CsHBr2 (I4/mcm)

CsHBr2 was derived from TlHBr2 (I4/mcm; itself a constructed crystal) by replacing Tl by Cs.

Structure relaxed by HSE06 in the program VASP. Also run on that structure: RPA@r2SCAN (VASP). Relaxed separately: r2SCAN (VASP).

Computing times, on virtual CPUs of a shared Intel Xeon server
Method | k-points | One run
HSE06 (VASP) | 3×3×3 | not given
r2SCAN (VASP) | 5×5×5 | not given
rSCAN (GPAW) | 5×5×5 | 7.5 min on 2 CPUs
DD-RSH-CAM (VASP) | 3×3×3 | not given
RPA@r2SCAN (VASP) | n/a | not given
One run is the wall time to compute the 8-atom cell from scratch, at fixed geometry with those k-points, plus any analysis of its bands, orbitals and charges, which differs between methods. One run of DD-RSH-CAM (VASP) leaves out the run for its permittivity. Semilocal runs correct the energies, forces and stresses of HSE06 (VASP) for a coarse k-mesh, and a single run's time leaves them out. The RPA's time for a cell covers about twenty starts of its program, on the primitive cell and several k-meshes, which count as one run.

The formation energy's elemental references include the Br2 molecule. The RPA's numerical error is about 5 meV per atom in a crystal with a clear gap and 15 in one without, or at times three times that, so it doesn't resolve smaller differences. The HSE06 k-mesh is coarse, which can put its gap about 0.05 eV off.

The crystal is tetragonal (I4/mcm). Its primitive cell in POSCAR format:
CsHBr2
1.0
0 4.7153 -5.5302
0 4.7153 5.5302
5.5302 -4.7153 0
H Br Cs
2 4 2
Direct
0 0.5 0.5
0.5 0 0.5
0.1536 0.6536 0.8072
0.8464 0.3464 0.1928
0.6536 0.8464 0.5
0.3464 0.1536 0.5
0.75 0.75 0
0.25 0.25 0

At 0 K, PBEsol in the program VASP finds no imaginary vibration at the zone centre, though the machine-learned potential MACE-MPA-0 finds a vibration that is very soft or unstable.

Property | Method and value
Band gap (eV) | HSE06 gives 5.66, r2SCAN gives 5.25
Formation energy (eV/atom) | HSE06 gives −1.182, r2SCAN gives −1.290, RPA@r2SCAN gives −1.241
Volume per atom (Å³) | HSE06 gives 36.05, r2SCAN gives 34.97
Bulk modulus (GPa) | HSE06 gives 9, r2SCAN gives 11

In HSE06 the gap is direct; the valence edge is mainly Br p; the conduction edge is mainly Br s and Cs s. LDA in the program GPAW disagrees on the volume per atom, giving 30.85 Å³. The hybrid DD-RSH-CAM in the program VASP disagrees on the band gap, giving 7.44 eV.